Relaxed surfaces of NiZn8Cu6 (P-3m1)

Miller indices refer to the conventional cell with roughly a = 4.1 Å, c = 12.7 Å. A slab's termination, or an adsorbate's site, needn't be the most stable one. Unless it was free, the lattice is the bulk crystal's, which may come from another functional.

A (01-15) slab (24 Cu, 4 Ni and 32 Zn atoms), relaxed in r2SCAN with the first 30 atoms held:
60
Lattice="4.1223 0 0 -2.0612 21.8746 0 0 0 20.4154" pbc="T T F"
Zn 0 5.864 9.142
Zn 0 8.787 9.134
Zn 0 11.695 9.144
Cu 2.061 13.153 9.145
Zn 2.061 1.435 9.218
Cu 0 2.916 9.186
Zn 2.061 4.358 9.21
Cu 2.061 7.306 9.166
Cu 2.061 10.225 9.162
Zn 0 14.602 9.159
Ni 2.061 16.048 9.176
Zn 0 17.494 9.193
Cu 2.061 18.943 9.207
Zn 0 20.401 9.207
Cu -2.061 21.871 9.19
Cu 2.061 5.829 11.25
Zn 2.061 8.777 11.205
Cu 0 10.219 11.229
Zn 2.061 11.7 11.197
Cu 0 13.138 11.226
Zn 2.061 14.609 11.208
Cu 0 16.067 11.209
Zn 2.061 17.515 11.223
Ni 0 18.961 11.239
Zn 0 1.439 11.271
Cu 2.061 2.91 11.253
Zn 0 4.348 11.282
Zn 0 7.271 11.273
Zn 2.061 20.408 11.256
Cu 0 21.856 11.27
Zn 2.062 2.954 6.957
Zn 2.062 5.858 6.956
Zn 2.061 8.78 7.021
Zn 2.061 11.757 6.996
Zn 0.001 1.429 7.055
Cu 0.001 7.315 7.143
Cu 0 10.272 7.135
Zn 2.062 14.573 7.054
Zn 2.062 17.493 7.097
Zn 2.063 20.413 7.062
Cu 0.001 4.385 7.173
Cu 0.001 16.047 7.196
Cu 0.001 18.951 7.183
Cu 0.001 21.857 7.191
Ni 0 13.151 7.253
Cu -0.001 8.75 13.242
Cu 2.06 13.153 13.225
Cu 2.06 16.059 13.232
Cu 2.06 18.962 13.219
Ni 2.061 21.858 13.162
Cu 0 2.863 13.28
Cu -0.001 5.82 13.272
Zn -0.001 17.517 13.318
Zn 2.062 1.377 13.419
Zn 2.061 4.355 13.395
Zn -0.001 11.706 13.361
Zn -0.002 14.597 13.353
Zn 0 20.437 13.361
Zn 2.06 7.277 13.459
Zn 2.06 10.181 13.458

A (01-15) slab (24 Cu, 4 Ni and 32 Zn atoms), relaxed in r2SCAN with the first 30 atoms held:
60
Lattice="4.1223 0 0 -2.0612 21.8746 0 0 0 20.4154" pbc="T T F"
Zn 2.062 2.954 5.707
Zn 2.062 5.858 5.706
Zn 2.061 11.757 5.746
Zn 0.001 1.429 5.805
Zn 2.061 8.78 5.771
Zn 2.062 14.573 5.804
Zn 2.062 17.493 5.847
Zn 2.063 20.413 5.812
Cu 0.001 4.385 5.923
Cu 0.001 7.315 5.893
Cu 0 10.272 5.885
Cu 0.001 16.047 5.946
Cu 0.001 18.951 5.933
Cu 0.001 21.857 5.941
Ni 0 13.151 6.003
Cu 0 2.916 7.936
Zn 0 5.864 7.892
Cu 2.061 7.306 7.916
Zn 0 8.787 7.884
Cu 2.061 10.225 7.912
Zn 0 11.695 7.894
Cu 2.061 13.153 7.895
Zn 0 14.602 7.909
Ni 2.061 16.048 7.926
Zn 0 17.494 7.943
Cu -2.061 21.871 7.94
Zn 2.061 1.435 7.968
Zn 2.061 4.358 7.96
Cu 2.061 18.943 7.957
Zn 0 20.401 7.957
Cu 0.001 10.251 9.914
Zn 2.063 14.601 9.931
Zn 2.063 17.49 9.941
Zn 0 1.444 9.965
Zn 0.001 4.346 10.044
Cu 2.063 5.84 10.021
Zn 0.002 7.276 10.017
Zn 2.062 8.817 10.025
Zn 2.062 11.677 9.975
Cu 0.001 13.117 9.993
Cu 0.002 16.037 9.959
Ni 0.001 18.94 9.974
Zn 2.063 20.38 9.956
Cu 0.001 21.842 10.031
Cu 2.062 2.896 10.058
Cu 2.064 18.949 11.933
Ni -2.059 21.844 11.863
Cu 0.003 2.829 12.011
Cu 0.003 5.832 12.021
Cu 0.003 8.793 11.962
Cu 2.064 13.158 11.973
Cu 2.064 16.046 11.965
Zn 0.002 11.687 12.114
Zn 0.001 14.593 12.11
Zn 0.003 17.506 12.058
Zn 0.003 20.416 12.098
Zn 2.064 1.346 12.18
Zn 2.064 4.36 12.158
Zn 2.063 7.287 12.222
Zn 2.064 10.191 12.294

A (01-15) slab with H added as an adsorbate (48 Cu, 1 H, 8 Ni and 64 Zn atoms), relaxed in r2SCAN with the first 60 atoms held:
121
Lattice="8.2447 0 0 -2.0612 21.8746 0 0 0 20.4154" pbc="T T F"
Zn 2.062 2.954 5.707
Zn 6.185 2.954 5.707
Zn 2.062 5.858 5.706
Zn 6.185 5.858 5.706
Zn 2.061 11.757 5.746
Zn 6.183 11.757 5.746
Zn 0.001 1.429 5.805
Zn 4.123 1.429 5.805
Zn 2.061 8.78 5.771
Zn 6.184 8.78 5.771
Zn 2.062 14.573 5.804
Zn 6.184 14.573 5.804
Zn 2.062 17.493 5.847
Zn 6.184 17.493 5.847
Zn 2.063 20.413 5.812
Zn 6.185 20.413 5.812
Cu 0.001 4.385 5.923
Cu 4.123 4.385 5.923
Cu 0.001 7.315 5.893
Cu 4.123 7.315 5.893
Cu 0 10.272 5.885
Cu 4.122 10.272 5.885
Cu 0.001 16.047 5.946
Cu 4.124 16.047 5.946
Cu 0.001 18.951 5.933
Cu 4.123 18.951 5.933
Cu 0.001 21.857 5.941
Cu 4.123 21.857 5.941
Ni 0 13.151 6.003
Ni 4.123 13.151 6.003
Cu 0 2.916 7.936
Cu 4.122 2.916 7.936
Zn 0 5.864 7.892
Zn 4.122 5.864 7.892
Cu 2.061 7.306 7.916
Cu 6.184 7.306 7.916
Zn 0 8.787 7.884
Zn 4.122 8.787 7.884
Cu 2.061 10.225 7.912
Cu 6.184 10.225 7.912
Zn 0 11.695 7.894
Zn 4.122 11.695 7.894
Cu 2.061 13.153 7.895
Cu 6.184 13.153 7.895
Zn 0 14.602 7.909
Zn 4.122 14.602 7.909
Ni 2.061 16.048 7.926
Ni 6.184 16.048 7.926
Zn 0 17.494 7.943
Zn 4.122 17.494 7.943
Cu -2.061 21.871 7.94
Cu 2.061 21.871 7.94
Zn 2.061 1.435 7.968
Zn 6.184 1.435 7.968
Zn 2.061 4.358 7.96
Zn 6.184 4.358 7.96
Cu 2.061 18.943 7.957
Cu 6.184 18.943 7.957
Zn 0 20.401 7.957
Zn 4.122 20.401 7.957
Zn 4.129 1.459 9.943
Cu 0.001 10.242 9.913
Cu 4.124 10.233 9.92
Zn 2.066 14.601 9.925
Zn 6.189 14.599 9.927
Cu 0.001 16.035 9.95
Zn 2.071 17.485 9.933
Zn 6.192 20.381 9.918
Zn 0.006 1.424 10.023
Cu 2.058 2.911 10.042
Cu 6.195 2.912 10.045
Zn 0.003 4.369 10.03
Zn 4.124 4.364 10.045
Cu 2.065 5.852 10.009
Cu 6.182 5.85 10.007
Zn -0.001 7.271 10.017
Zn 4.124 7.282 10.003
Zn 2.057 8.802 10.013
Zn 6.189 8.803 10.015
Zn 2.064 11.67 9.968
Zn 6.184 11.67 9.966
Cu 0.003 13.111 9.994
Cu 4.126 13.114 9.992
Cu 4.135 16.034 9.951
Zn 6.191 17.514 9.973
Ni 0.012 18.959 9.988
Ni 4.132 18.961 9.997
Zn 2.069 20.382 9.964
Cu 0.01 21.831 10.029
Cu 4.132 21.835 10.031
Ni 4.116 0.023 11.855
Cu 2.048 18.915 11.934
Ni 6.176 21.729 11.925
Cu 4.126 2.828 11.994
Cu -0.001 2.901 12.015
Cu 0.001 5.833 12.038
Cu 4.122 5.861 12.03
Cu 0 8.782 11.97
Cu 4.124 8.767 11.977
Cu 2.058 13.157 11.961
Cu 6.183 13.152 11.965
Cu 2.059 16.042 11.958
Cu 6.179 16.029 11.968
Zn -0.015 17.498 12.038
Zn 4.125 17.501 12.044
Cu 6.17 19.009 11.969
Zn 2.029 1.371 12.141
Zn 6.213 1.362 12.148
Zn 2.075 4.378 12.147
Zn 6.17 4.381 12.148
Zn 0.001 11.671 12.106
Zn 4.12 11.677 12.105
Zn -0.001 14.588 12.103
Zn 4.117 14.587 12.104
Zn 0.063 20.428 12.118
Zn 4.042 20.424 12.1
Zn 2.056 7.284 12.24
Zn 6.191 7.282 12.237
Zn 2.064 10.174 12.278
Zn 6.18 10.18 12.277
H -1.819 20.471 12.908

A (01-15) slab with H added as an adsorbate (48 Cu, 1 H, 8 Ni and 64 Zn atoms), relaxed in r2SCAN with the first 60 atoms held:
121
Lattice="8.2447 0 0 -2.0612 21.8746 0 0 0 20.4154" pbc="T T F"
Zn 2.062 2.954 5.707
Zn 6.185 2.954 5.707
Zn 2.062 5.858 5.706
Zn 6.185 5.858 5.706
Zn 2.061 11.757 5.746
Zn 6.183 11.757 5.746
Zn 0.001 1.429 5.805
Zn 4.123 1.429 5.805
Zn 2.061 8.78 5.771
Zn 6.184 8.78 5.771
Zn 2.062 14.573 5.804
Zn 6.184 14.573 5.804
Zn 2.062 17.493 5.847
Zn 6.184 17.493 5.847
Zn 2.063 20.413 5.812
Zn 6.185 20.413 5.812
Cu 0.001 4.385 5.923
Cu 4.123 4.385 5.923
Cu 0.001 7.315 5.893
Cu 4.123 7.315 5.893
Cu 0 10.272 5.885
Cu 4.122 10.272 5.885
Cu 0.001 16.047 5.946
Cu 4.124 16.047 5.946
Cu 0.001 18.951 5.933
Cu 4.123 18.951 5.933
Cu 0.001 21.857 5.941
Cu 4.123 21.857 5.941
Ni 0 13.151 6.003
Ni 4.123 13.151 6.003
Cu 0 2.916 7.936
Cu 4.122 2.916 7.936
Zn 0 5.864 7.892
Zn 4.122 5.864 7.892
Cu 2.061 7.306 7.916
Cu 6.184 7.306 7.916
Zn 0 8.787 7.884
Zn 4.122 8.787 7.884
Cu 2.061 10.225 7.912
Cu 6.184 10.225 7.912
Zn 0 11.695 7.894
Zn 4.122 11.695 7.894
Cu 2.061 13.153 7.895
Cu 6.184 13.153 7.895
Zn 0 14.602 7.909
Zn 4.122 14.602 7.909
Ni 2.061 16.048 7.926
Ni 6.184 16.048 7.926
Zn 0 17.494 7.943
Zn 4.122 17.494 7.943
Cu -2.061 21.871 7.94
Cu 2.061 21.871 7.94
Zn 2.061 1.435 7.968
Zn 6.184 1.435 7.968
Zn 2.061 4.358 7.96
Zn 6.184 4.358 7.96
Cu 2.061 18.943 7.957
Cu 6.184 18.943 7.957
Zn 0 20.401 7.957
Zn 4.122 20.401 7.957
Cu 0.009 10.234 9.917
Cu 4.13 10.245 9.912
Zn 2.071 14.601 9.933
Zn 6.191 14.596 9.92
Zn 2.065 17.479 9.924
Zn 6.193 17.495 9.949
Zn 6.17 20.382 9.946
Zn 4.116 1.449 9.981
Zn -0.017 1.455 9.952
Zn 0.008 4.363 10.049
Zn 4.123 4.38 10.01
Cu 2.06 5.849 10.008
Cu 6.196 5.849 10.007
Zn 0.006 7.286 10.002
Zn 4.13 7.269 10.021
Zn 2.075 8.804 10.017
Zn 6.186 8.806 10.012
Zn 2.068 11.671 9.964
Zn 6.196 11.671 9.975
Cu 0.012 13.118 9.995
Cu 4.131 13.112 9.994
Cu 0.003 16.035 9.956
Cu 4.134 16.037 9.956
Ni 4.121 18.937 9.985
Ni 0.012 18.954 9.997
Zn 2.054 20.387 9.964
Cu -0.025 21.844 10.009
Cu 4.088 21.842 10.045
Cu 2.069 2.901 10.073
Cu 6.178 2.921 10.057
Ni -2.053 21.853 11.837
Cu 2.108 18.901 11.912
Cu 6.235 18.979 11.938
Ni 2.089 21.845 11.915
Cu 0.055 2.825 12.007
Cu 4.173 2.93 11.989
Cu 4.177 5.812 12.037
Cu 0.051 5.87 12.029
Cu 0.056 8.77 11.975
Cu 4.171 8.788 11.968
Cu 2.109 13.144 11.963
Cu 6.231 13.166 11.964
Cu 6.228 16.022 11.958
Cu 2.109 16.059 11.964
Zn 0.042 11.675 12.102
Zn 4.177 11.674 12.107
Zn 0.055 14.59 12.109
Zn 4.159 14.585 12.106
Zn 0.028 17.496 12.059
Zn 4.189 17.5 12.055
Zn 0.046 20.416 12.1
Zn 4.152 20.411 12.096
Zn 2.116 1.376 12.162
Zn 6.208 1.379 12.154
Zn 2.089 4.392 12.166
Zn 6.259 4.386 12.159
Zn 2.125 7.279 12.238
Zn 6.222 7.286 12.232
Zn 2.11 10.186 12.277
Zn 6.24 10.168 12.286
H 1.112 21.801 13.11

A (01-15) slab with S added as an adsorbate (48 Cu, 8 Ni, 1 S and 64 Zn atoms), relaxed in r2SCAN with the first 60 atoms held:
121
Lattice="8.2447 0 0 -2.0612 21.8746 0 0 0 20.4154" pbc="T T F"
Zn 2.062 2.954 5.707
Zn 6.185 2.954 5.707
Zn 2.062 5.858 5.706
Zn 6.185 5.858 5.706
Zn 2.061 11.757 5.746
Zn 6.183 11.757 5.746
Zn 0.001 1.429 5.805
Zn 4.123 1.429 5.805
Zn 2.061 8.78 5.771
Zn 6.184 8.78 5.771
Zn 2.062 14.573 5.804
Zn 6.184 14.573 5.804
Zn 2.062 17.493 5.847
Zn 6.184 17.493 5.847
Zn 2.063 20.413 5.812
Zn 6.185 20.413 5.812
Cu 0.001 4.385 5.923
Cu 4.123 4.385 5.923
Cu 0.001 7.315 5.893
Cu 4.123 7.315 5.893
Cu 0 10.272 5.885
Cu 4.122 10.272 5.885
Cu 0.001 16.047 5.946
Cu 4.124 16.047 5.946
Cu 0.001 18.951 5.933
Cu 4.123 18.951 5.933
Cu 0.001 21.857 5.941
Cu 4.123 21.857 5.941
Ni 0 13.151 6.003
Ni 4.123 13.151 6.003
Cu 0 2.916 7.936
Cu 4.122 2.916 7.936
Zn 0 5.864 7.892
Zn 4.122 5.864 7.892
Cu 2.061 7.306 7.916
Cu 6.184 7.306 7.916
Zn 0 8.787 7.884
Zn 4.122 8.787 7.884
Cu 2.061 10.225 7.912
Cu 6.184 10.225 7.912
Zn 0 11.695 7.894
Zn 4.122 11.695 7.894
Cu 2.061 13.153 7.895
Cu 6.184 13.153 7.895
Zn 0 14.602 7.909
Zn 4.122 14.602 7.909
Ni 2.061 16.048 7.926
Ni 6.184 16.048 7.926
Zn 0 17.494 7.943
Zn 4.122 17.494 7.943
Cu -2.061 21.871 7.94
Cu 2.061 21.871 7.94
Zn 2.061 1.435 7.968
Zn 6.184 1.435 7.968
Zn 2.061 4.358 7.96
Zn 6.184 4.358 7.96
Cu 2.061 18.943 7.957
Cu 6.184 18.943 7.957
Zn 0 20.401 7.957
Zn 4.122 20.401 7.957
Zn 4.127 1.447 9.926
Cu 4.131 10.234 9.92
Cu 0.008 10.255 9.897
Zn 2.068 14.598 9.927
Zn 6.193 14.592 9.922
Zn 2.068 17.472 9.921
Zn 6.191 17.476 9.938
Zn 6.188 20.387 9.933
Zn 0.007 4.351 10.02
Cu 2.074 5.878 9.982
Cu 6.186 5.875 9.979
Zn 0.006 7.284 10.028
Zn 4.131 7.315 9.98
Zn 2.056 8.817 10.008
Zn 6.204 8.818 10.011
Zn 2.073 11.672 9.97
Zn 6.187 11.676 9.97
Cu 0.01 13.11 9.995
Cu 4.129 13.116 9.99
Cu 0.005 16.029 9.955
Cu 4.132 16.028 9.956
Ni 0.005 18.922 9.965
Ni 4.13 18.918 9.966
Zn 2.068 20.367 9.963
Zn 0.008 1.448 10.051
Cu 2.076 2.893 10.091
Cu 6.182 2.891 10.095
Zn 4.129 4.386 10.058
Cu 0.005 21.856 10.056
Cu 4.131 21.86 10.053
Ni 4.133 0.017 11.836
Cu 2.071 18.869 11.923
Cu 6.194 18.953 11.912
Cu 4.134 2.8 11.985
Cu 0.012 5.819 12.025
Cu 4.132 5.971 12.022
Cu 0.011 8.825 11.967
Cu 4.135 8.77 11.983
Cu 2.069 13.153 11.964
Cu 6.197 13.156 11.966
Cu 2.072 16.04 11.963
Cu 6.194 16.024 11.963
Ni 6.196 21.644 11.967
Cu 0.01 3.141 12.127
Zn 2.158 4.461 12.13
Zn 6.108 4.465 12.133
Zn 0.011 11.664 12.101
Zn 4.134 11.68 12.103
Zn 0.013 14.583 12.111
Zn 4.13 14.581 12.109
Zn -0.006 17.486 12.058
Zn 4.149 17.485 12.057
Zn 0.078 20.361 12.071
Zn 4.066 20.362 12.066
Zn 2.072 1.359 12.227
Zn 6.192 1.355 12.23
Zn 2.039 7.318 12.23
Zn 6.228 7.314 12.232
Zn 2.085 10.184 12.291
Zn 6.182 10.186 12.293
S 0.008 1.337 13.501

A (01-15) slab with S added as an adsorbate (48 Cu, 8 Ni, 1 S and 64 Zn atoms), relaxed in r2SCAN with the first 60 atoms held:
121
Lattice="8.2447 0 0 -2.0612 21.8746 0 0 0 20.4154" pbc="T T F"
Zn 2.062 2.954 5.707
Zn 6.185 2.954 5.707
Zn 2.062 5.858 5.706
Zn 6.185 5.858 5.706
Zn 2.061 11.757 5.746
Zn 6.183 11.757 5.746
Zn 0.001 1.429 5.805
Zn 4.123 1.429 5.805
Zn 2.061 8.78 5.771
Zn 6.184 8.78 5.771
Zn 2.062 14.573 5.804
Zn 6.184 14.573 5.804
Zn 2.062 17.493 5.847
Zn 6.184 17.493 5.847
Zn 2.063 20.413 5.812
Zn 6.185 20.413 5.812
Cu 0.001 4.385 5.923
Cu 4.123 4.385 5.923
Cu 0.001 7.315 5.893
Cu 4.123 7.315 5.893
Cu 0 10.272 5.885
Cu 4.122 10.272 5.885
Cu 0.001 16.047 5.946
Cu 4.124 16.047 5.946
Cu 0.001 18.951 5.933
Cu 4.123 18.951 5.933
Cu 0.001 21.857 5.941
Cu 4.123 21.857 5.941
Ni 0 13.151 6.003
Ni 4.123 13.151 6.003
Cu 0 2.916 7.936
Cu 4.122 2.916 7.936
Zn 0 5.864 7.892
Zn 4.122 5.864 7.892
Cu 2.061 7.306 7.916
Cu 6.184 7.306 7.916
Zn 0 8.787 7.884
Zn 4.122 8.787 7.884
Cu 2.061 10.225 7.912
Cu 6.184 10.225 7.912
Zn 0 11.695 7.894
Zn 4.122 11.695 7.894
Cu 2.061 13.153 7.895
Cu 6.184 13.153 7.895
Zn 0 14.602 7.909
Zn 4.122 14.602 7.909
Ni 2.061 16.048 7.926
Ni 6.184 16.048 7.926
Zn 0 17.494 7.943
Zn 4.122 17.494 7.943
Cu -2.061 21.871 7.94
Cu 2.061 21.871 7.94
Zn 2.061 1.435 7.968
Zn 6.184 1.435 7.968
Zn 2.061 4.358 7.96
Zn 6.184 4.358 7.96
Cu 2.061 18.943 7.957
Cu 6.184 18.943 7.957
Zn 0 20.401 7.957
Zn 4.122 20.401 7.957
Cu 0.008 10.255 9.93
Cu 4.131 10.278 9.893
Zn 2.073 14.604 9.928
Zn 6.189 14.605 9.93
Zn 2.069 17.487 9.944
Zn 6.192 17.484 9.936
Zn 2.068 20.358 9.932
Zn 4.13 1.439 9.978
Zn 0.005 1.46 9.956
Zn 4.126 4.354 9.985
Zn 0.006 7.279 9.98
Zn 4.13 7.285 10.034
Zn 2.073 8.835 9.985
Zn 6.186 8.835 9.985
Zn 2.06 11.691 9.96
Zn 6.201 11.691 9.961
Cu 0.009 13.134 9.974
Cu 4.132 13.118 10
Cu 0.009 16.034 9.958
Cu 4.13 16.039 9.956
Ni 0.007 18.93 9.971
Ni 4.132 18.931 9.968
Zn 6.191 20.365 9.95
Cu 0.006 21.819 10.01
Cu 4.13 21.816 10.011
Cu 2.071 2.915 10.1
Cu 6.186 2.921 10.098
Zn 0.009 4.351 10.098
Cu 2.065 5.826 10.074
Cu 6.193 5.822 10.076
Ni -2.049 21.834 11.849
Ni 2.073 21.76 11.845
Cu 6.195 18.934 11.929
Cu 2.073 18.955 11.933
Cu 4.135 2.901 11.993
Cu 4.134 5.773 12.012
Cu 0.011 8.77 11.952
Cu 4.133 8.907 11.953
Cu 2.082 13.164 11.966
Cu 6.185 13.164 11.969
Cu 2.072 16.04 11.968
Cu 6.196 16.05 11.966
Zn 6.123 1.279 12.15
Cu 0.014 2.582 12.108
Cu 0.011 6.103 12.09
Zn 0.01 11.729 12.104
Zn 4.133 11.681 12.118
Zn 0.01 14.588 12.104
Zn 4.135 14.597 12.11
Zn 0.017 17.504 12.056
Zn 4.128 17.504 12.057
Zn -0.003 20.388 12.095
Zn 4.15 20.385 12.095
Zn 2.146 1.275 12.154
Zn 2.055 4.369 12.232
Zn 6.211 4.367 12.236
Zn 2.163 7.387 12.197
Zn 6.104 7.387 12.201
Zn 2.039 10.222 12.267
Zn 6.227 10.22 12.269
S 0.011 4.343 13.539

A (11-20) slab (30 Cu, 5 Ni and 40 Zn atoms), relaxed in r2SCAN:
75
Lattice="7.1401 0 0 0 12.6438 0 0 0 22.3847" pbc="T T F"
Zn 2.336 5.884 6.866
Zn 4.804 6.759 6.866
Zn 7.115 2.468 7.018
Zn 4.721 4.166 6.959
Zn 2.419 8.478 6.959
Zn 0.025 10.176 7.018
Zn 2.308 0.862 7.063
Cu 2.326 3.398 7.123
Cu 7.122 5.036 7.119
Cu 0.018 7.608 7.119
Cu 4.815 9.246 7.123
Zn 4.832 11.781 7.063
Cu 4.747 1.645 7.175
Cu 2.393 10.999 7.175
Ni 0 0 7.324
Ni 3.57 0 9.079
Zn 3.508 2.507 9.124
Cu 5.871 3.401 9.116
Cu 3.501 5.06 9.077
Zn 5.897 5.903 9.094
Zn 1.243 6.741 9.094
Cu 3.639 7.584 9.077
Cu 1.269 9.243 9.116
Zn 3.632 10.137 9.124
Zn 5.905 0.858 9.215
Cu 1.143 1.635 9.194
Zn 1.13 4.149 9.16
Zn 6.01 8.495 9.16
Cu 5.997 11.008 9.194
Zn 1.235 11.786 9.215
Ni 0 0 11.192
Zn 2.391 0.749 11.192
Cu 4.675 1.727 11.192
Zn 7.051 2.521 11.192
Cu 2.318 3.279 11.192
Zn 4.672 4.225 11.192
Cu 7.066 5.064 11.192
Zn 2.361 5.805 11.192
Zn 4.779 6.839 11.192
Cu 0.074 7.58 11.192
Zn 2.468 8.419 11.192
Cu 4.822 9.365 11.192
Zn 0.089 10.123 11.192
Cu 2.465 10.916 11.192
Zn 4.749 11.895 11.192
Zn 5.905 0.858 13.169
Cu 1.143 1.635 13.191
Zn 1.13 4.149 13.224
Zn 6.01 8.495 13.224
Cu 5.997 11.008 13.191
Zn 1.235 11.786 13.169
Ni 3.57 0 13.306
Zn 3.508 2.507 13.261
Cu 5.871 3.401 13.268
Cu 3.501 5.06 13.307
Zn 5.897 5.903 13.291
Zn 1.243 6.741 13.291
Cu 3.639 7.584 13.307
Cu 1.269 9.243 13.268
Zn 3.632 10.137 13.261
Ni 0 0 15.061
Cu 4.747 1.645 15.209
Cu 2.393 10.999 15.209
Zn 2.308 0.862 15.321
Cu 2.326 3.398 15.262
Cu 7.122 5.036 15.266
Cu 0.018 7.608 15.266
Cu 4.815 9.246 15.262
Zn 4.832 11.781 15.321
Zn 7.115 2.468 15.367
Zn 4.721 4.166 15.426
Zn 2.419 8.478 15.426
Zn 0.025 10.176 15.367
Zn 2.336 5.884 15.519
Zn 4.804 6.759 15.519

A (11-20) slab with H added as an adsorbate (30 Cu, 1 H, 5 Ni and 40 Zn atoms), relaxed in r2SCAN with the first 45 atoms held:
76
Lattice="7.1401 0 0 0 12.6438 0 0 0 22.3847" pbc="T T F"
Zn 2.336 5.884 5.616
Zn 4.804 6.759 5.616
Zn 4.721 4.166 5.709
Zn 2.419 8.478 5.709
Zn 2.308 0.862 5.813
Zn 7.115 2.468 5.768
Zn 0.025 10.176 5.768
Zn 4.832 11.781 5.813
Cu 4.747 1.645 5.925
Cu 2.326 3.398 5.873
Cu 7.122 5.036 5.869
Cu 0.018 7.608 5.869
Cu 4.815 9.246 5.873
Cu 2.393 10.999 5.925
Ni 0 0 6.074
Ni 3.57 0 7.829
Cu 3.501 5.06 7.827
Zn 5.897 5.903 7.844
Zn 1.243 6.741 7.844
Cu 3.639 7.584 7.827
Cu 1.143 1.635 7.944
Zn 3.508 2.507 7.874
Cu 5.871 3.401 7.866
Zn 1.13 4.149 7.91
Zn 6.01 8.495 7.91
Cu 1.269 9.243 7.866
Zn 3.632 10.137 7.874
Cu 5.997 11.008 7.944
Zn 5.905 0.858 7.965
Zn 1.235 11.786 7.965
Ni 0 0 9.942
Zn 2.391 0.749 9.942
Cu 4.675 1.727 9.942
Zn 7.051 2.521 9.942
Cu 2.318 3.279 9.942
Zn 4.672 4.225 9.942
Cu 7.066 5.064 9.942
Zn 2.361 5.805 9.942
Zn 4.779 6.839 9.942
Cu 0.074 7.58 9.942
Zn 2.468 8.419 9.942
Cu 4.822 9.365 9.942
Zn 0.089 10.123 9.942
Cu 2.465 10.916 9.942
Zn 4.749 11.895 9.942
Zn 5.901 0.86 11.89
Cu 5.992 11.02 11.947
Cu 1.129 1.653 11.953
Zn 3.526 2.482 12.033
Cu 5.883 3.389 12.033
Zn 1.137 4.158 12
Zn 6.011 8.498 11.981
Cu 1.265 9.254 12.033
Zn 3.629 10.118 12.024
Zn 1.217 11.811 11.963
Cu 3.5 5.043 12.075
Zn 5.891 5.897 12.053
Zn 1.241 6.744 12.07
Cu 3.646 7.571 12.08
Ni 3.588 12.62 12.053
Ni 7.042 0.052 13.876
Cu 4.767 1.593 13.995
Cu 2.362 3.377 14.033
Cu 0.003 7.618 14.039
Cu 4.816 9.189 14.038
Cu 2.37 10.975 13.973
Zn 2.3 0.836 14.056
Zn 0.016 2.534 14.146
Cu 7.105 5.062 14.052
Zn -0.001 10.183 14.132
Zn 4.781 11.7 14.079
Zn 4.74 4.145 14.201
Zn 2.405 8.461 14.197
Zn 2.337 5.866 14.299
Zn 4.812 6.722 14.315
H 6.157 0.965 14.87

A (11-20) slab with H added as an adsorbate (30 Cu, 1 H, 5 Ni and 40 Zn atoms), relaxed in r2SCAN with the first 45 atoms held:
76
Lattice="7.1401 0 0 0 12.6438 0 0 0 22.3847" pbc="T T F"
Zn 2.336 5.884 5.616
Zn 4.804 6.759 5.616
Zn 4.721 4.166 5.709
Zn 2.419 8.478 5.709
Zn 2.308 0.862 5.813
Zn 7.115 2.468 5.768
Zn 0.025 10.176 5.768
Zn 4.832 11.781 5.813
Cu 4.747 1.645 5.925
Cu 2.326 3.398 5.873
Cu 7.122 5.036 5.869
Cu 0.018 7.608 5.869
Cu 4.815 9.246 5.873
Cu 2.393 10.999 5.925
Ni 0 0 6.074
Ni 3.57 0 7.829
Cu 3.501 5.06 7.827
Zn 5.897 5.903 7.844
Zn 1.243 6.741 7.844
Cu 3.639 7.584 7.827
Cu 1.143 1.635 7.944
Zn 3.508 2.507 7.874
Cu 5.871 3.401 7.866
Zn 1.13 4.149 7.91
Zn 6.01 8.495 7.91
Cu 1.269 9.243 7.866
Zn 3.632 10.137 7.874
Cu 5.997 11.008 7.944
Zn 5.905 0.858 7.965
Zn 1.235 11.786 7.965
Ni 0 0 9.942
Zn 2.391 0.749 9.942
Cu 4.675 1.727 9.942
Zn 7.051 2.521 9.942
Cu 2.318 3.279 9.942
Zn 4.672 4.225 9.942
Cu 7.066 5.064 9.942
Zn 2.361 5.805 9.942
Zn 4.779 6.839 9.942
Cu 0.074 7.58 9.942
Zn 2.468 8.419 9.942
Cu 4.822 9.365 9.942
Zn 0.089 10.123 9.942
Cu 2.465 10.916 9.942
Zn 4.749 11.895 9.942
Zn 5.903 0.865 11.948
Cu 1.148 1.645 11.936
Zn 1.24 11.788 11.935
Zn 3.496 2.512 11.998
Cu 5.856 3.395 12.034
Zn 1.123 4.153 11.988
Zn 6.014 8.508 11.994
Cu 1.284 9.244 12.037
Zn 3.656 10.138 11.996
Cu 6.016 11.036 11.976
Ni 3.553 0.002 12.063
Cu 3.504 5.062 12.081
Zn 5.902 5.907 12.069
Zn 1.252 6.74 12.071
Cu 3.646 7.587 12.066
Ni 0.013 12.64 13.868
Cu 4.674 1.667 13.965
Cu 2.337 3.39 14.003
Cu 0.006 7.585 14.04
Cu 4.784 9.251 14.031
Cu 2.427 10.929 13.95
Zn 2.321 0.819 14.092
Zn 7.068 2.483 14.126
Cu 7.125 5.02 14.055
Zn 0.015 10.148 14.128
Zn 4.822 11.79 14.087
Zn 4.722 4.173 14.221
Zn 2.405 8.436 14.213
Zn 2.332 5.862 14.321
Zn 4.792 6.762 14.304
H 0.657 0.757 15.044
